Relaxed structures: V2AuS4

One point defect at a time was put into V2AuS4: S vacancy (4-fold site); Au-on-S antisite (3-fold site); Au vacancy. The perfect cell has 35 atoms. Its lattice was held, and the atoms relaxed.

A neutral S vacancy (4-fold site) in V2AuS4 (Imm2), 35-atom cell, spin-polarized, relaxed in r2SCAN (doubtful):
34
Lattice="6.4072 0 5.5645 4.8054 7.4555 -2.7822 -4.8054 7.4555 2.7822" pbc="T T T"
S -0.012 2.243 0.012
S -0.016 5.119 0.018
S 3.197 5.113 0.01
S 3.188 9.665 0.02
S 0.012 12.581 0.01
V -1.614 3.668 0.942
V 1.597 3.676 0.95
V -1.585 11.133 0.932
V 1.599 11.122 0.93
V 4.81 11.117 0.9
V 4.786 3.69 0.97
S 8.037 9.685 2.747
S 1.634 2.24 2.821
S 4.805 2.198 2.771
S -1.613 5.114 2.778
S 1.621 5.124 2.807
S 7.995 5.115 2.786
S 4.808 5.194 2.775
Au -1.609 7.405 2.782
Au 1.527 7.408 2.793
Au 8.064 7.399 2.758
Au 4.824 9.219 2.778
S -1.607 9.698 2.796
S 1.581 9.69 2.775
S 4.818 12.467 2.783
S 1.605 12.574 2.798
V 3.267 3.693 3.697
V 6.336 3.693 3.708
V 3.183 11.123 3.716
V 6.458 11.124 3.739
Au 6.412 14.867 5.549
S 3.225 5.13 5.562
S 3.197 9.702 5.567
S 6.384 9.666 5.563

A neutral S vacancy (4-fold site) in V2AuS4 (Imm2), 35-atom cell, spin-polarized, relaxed in PBEsol:
34
Lattice="6.2749 0 5.4679 4.7062 7.4328 -2.734 -4.7062 7.4328 2.734" pbc="T T T"
S 3.133 5.101 0.001
S 3.142 9.619 0.024
S 0.014 12.541 0.001
Au 0.028 14.824 -0.009
V -1.573 3.66 0.941
V 1.566 3.67 0.934
V 1.582 11.087 0.914
V 4.703 11.085 0.883
V 4.704 3.675 0.978
S 4.702 2.174 2.733
S -1.563 5.112 2.748
S 7.835 5.112 2.73
S 4.703 5.183 2.739
Au -1.584 7.397 2.742
Au 1.461 7.392 2.741
Au 7.936 7.387 2.716
Au 4.71 9.17 2.74
S -1.572 9.681 2.743
S 1.551 9.664 2.732
S 7.86 9.66 2.718
S 4.713 12.444 2.739
S 1.571 12.541 2.743
S 1.579 2.211 2.762
S 1.563 5.117 2.75
V 3.17 3.676 3.631
V 6.223 3.672 3.614
V 3.112 11.098 3.664
V 6.311 11.09 3.673
S 6.276 2.242 5.462
S 3.144 5.11 5.479
S 6.266 5.099 5.471
S 3.14 9.649 5.46
S 6.261 9.632 5.457
V 4.71 11.093 6.356

A neutral Au-on-S antisite (3-fold site) in V2AuS4 (Imm2), 35-atom cell, relaxed in r2SCAN:
35
Lattice="6.4072 0 5.5645 4.8054 7.4555 -2.7822 -4.8054 7.4555 2.7822" pbc="T T T"
S 3.2 5.138 0.001
S 0.011 9.699 0.003
S 3.208 9.693 -0.004
S 0.003 12.602 0.017
V 1.589 3.717 0.936
V 4.818 3.736 0.939
V 4.796 11.137 0.851
V 1.621 11.159 0.929
V -1.609 3.715 0.952
S 1.601 2.254 2.777
S 4.798 2.288 2.78
S 1.598 5.147 2.793
S 8.02 5.147 2.792
S -1.605 5.156 2.797
S 4.797 5.182 2.79
Au 1.589 7.438 2.828
Au 8.023 7.437 2.752
Au -1.582 7.452 2.828
Au 4.803 7.499 2.786
S -1.596 9.749 2.798
S 1.603 9.729 2.8
S 8.011 9.728 2.785
S 4.807 9.826 2.783
S 1.633 12.615 2.772
Au 4.815 13.048 2.78
V 3.188 3.723 3.716
V 6.4 3.723 3.701
V 6.459 11.149 3.766
V 3.16 11.156 3.755
S 6.395 2.286 5.554
S 6.394 5.146 5.562
S 3.181 5.155 5.569
S 3.196 9.71 5.566
V 4.815 11.158 6.473
Au 1.585 7.443 8.314

A neutral Au-on-S antisite (3-fold site) in V2AuS4 (Imm2), 35-atom cell, relaxed in PBEsol:
35
Lattice="6.2749 0 5.4679 4.7062 7.4328 -2.734 -4.7062 7.4328 2.734" pbc="T T T"
S 3.136 5.144 -0.002
S 0.011 9.656 -0.004
S 3.143 9.654 -0.008
S 0.003 12.567 0.014
V -1.58 3.707 0.926
V 1.561 3.709 0.917
V 4.717 3.724 0.923
V 1.585 11.122 0.92
V 4.696 11.106 0.859
S 1.564 2.234 2.73
S 4.702 2.256 2.729
S -1.575 5.142 2.749
S 1.565 5.134 2.748
S 7.856 5.134 2.742
S 4.699 5.165 2.741
Au 7.863 7.411 2.691
Au 4.697 7.462 2.738
S 7.841 9.693 2.735
S 4.708 9.768 2.735
S 1.603 12.597 2.722
Au 4.718 13.058 2.728
Au -1.544 7.425 2.802
Au 1.55 7.413 2.806
S -1.561 9.711 2.751
S 1.573 9.695 2.757
V 6.266 3.709 3.641
V 3.125 3.707 3.654
V 3.11 11.129 3.676
V 6.314 11.121 3.687
S 6.265 2.273 5.46
S 3.109 5.163 5.466
S 6.263 5.15 5.465
S 3.13 9.669 5.462
V 4.717 11.122 6.366
Au 1.547 7.418 8.159

A neutral Au vacancy in V2AuS4 (Imm2), 35-atom cell, relaxed in r2SCAN:
34
Lattice="6.4072 0 5.5645 4.8054 7.4555 -2.7822 -4.8054 7.4555 2.7822" pbc="T T T"
S 0.002 2.232 0.002
S 3.189 5.137 0.001
S 0.006 5.208 0.002
S 0.006 9.702 0.002
S 3.189 9.774 0.001
S 0.002 12.679 0.002
V -1.539 3.718 0.899
V 1.545 3.71 0.91
V 4.799 3.735 0.918
V -1.539 11.192 0.899
V 1.545 11.201 0.91
V 4.799 11.176 0.918
S 1.601 2.299 2.789
S 4.805 2.308 2.78
S -1.605 5.167 2.774
S 1.609 5.157 2.787
S 4.804 5.161 2.79
S 8.005 5.168 2.804
Au -1.507 7.455 2.766
Au 1.614 7.455 2.777
Au 4.786 7.455 2.785
Au 7.92 7.455 2.792
S -1.605 9.744 2.774
S 8.005 9.743 2.804
S 1.609 9.754 2.787
S 4.804 9.75 2.79
S 1.601 12.612 2.789
S 4.805 12.603 2.78
V 3.212 3.72 3.726
V 3.212 11.191 3.726
V 6.401 3.721 3.777
V 6.401 11.19 3.777
S 3.212 5.133 5.58
S 3.212 9.778 5.58

A neutral Au vacancy in V2AuS4 (Imm2), 35-atom cell, relaxed in PBEsol:
34
Lattice="6.2749 0 5.4679 4.7062 7.4328 -2.734 -4.7062 7.4328 2.734" pbc="T T T"
S 0 2.212 0.002
S 3.126 5.147 0.004
S 0.006 5.197 0.002
S 0.006 9.668 0.002
S 3.126 9.718 0.004
S 0 12.654 0.002
V -1.522 3.704 0.892
V 1.529 3.697 0.895
V 4.702 3.724 0.91
V 4.702 11.141 0.91
V -1.522 11.162 0.892
V 1.529 11.169 0.895
S 1.563 2.267 2.736
S 4.708 2.275 2.734
S 1.575 5.144 2.732
S 4.703 5.148 2.749
S -1.561 5.158 2.724
Au -1.424 7.433 2.712
Au 1.597 7.433 2.725
Au 4.672 7.433 2.749
S -1.561 9.707 2.724
S 1.575 9.721 2.732
S 4.703 9.718 2.749
S 1.563 12.599 2.736
S 4.708 12.59 2.734
S 7.833 5.16 2.752
Au 7.703 7.433 2.752
S 7.833 9.705 2.752
V 3.138 3.702 3.658
V 6.274 3.706 3.7
V 3.138 11.163 3.658
V 6.274 11.16 3.7
S 3.147 5.141 5.477
S 3.147 9.725 5.477
